Relaxed crystal structures

ZrSn (F-43m), relaxed in r2SCAN+rVV10:
{"group": "F-43m", "cell": {"a": 6.557}, "sites": [["Zr", "4a", 0, 0, 0], ["Sn", "4c", 0.25, 0.25, 0.25]]}

ZrSn (F-43m), relaxed in HSE06:
{"group": "F-43m", "cell": {"a": 6.578}, "sites": [["Zr", "4a", 0, 0, 0], ["Sn", "4c", 0.25, 0.25, 0.25]]}

TcN (F-43m), relaxed in r2SCAN+rVV10:
{"group": "F-43m", "cell": {"a": 4.545}, "sites": [["Tc", "4a", 0, 0, 0], ["N", "4c", 0.25, 0.25, 0.25]]}

SnS (F-43m), relaxed in r2SCAN+rVV10:
{"group": "F-43m", "cell": {"a": 6.445}, "sites": [["S", "4a", 0, 0, 0], ["Sn", "4c", 0.25, 0.25, 0.25]]}
